Relaxed crystal structures

Co3Ge (Pm-3m), relaxed in r2SCAN:
{"group": "Pm-3m", "cell": {"a": 3.594}, "sites": [["Co", "3c", 0, 0.5, 0.5], ["Ge", "1a", 0, 0, 0]]}

Co2NbGe (Fm-3m), relaxed in r2SCAN:
{"group": "Fm-3m", "cell": {"a": 5.938}, "sites": [["Co", "8c", 0.25, 0.25, 0.25], ["Nb", "4a", 0, 0, 0], ["Ge", "4b", 0.5, 0.5, 0.5]]}
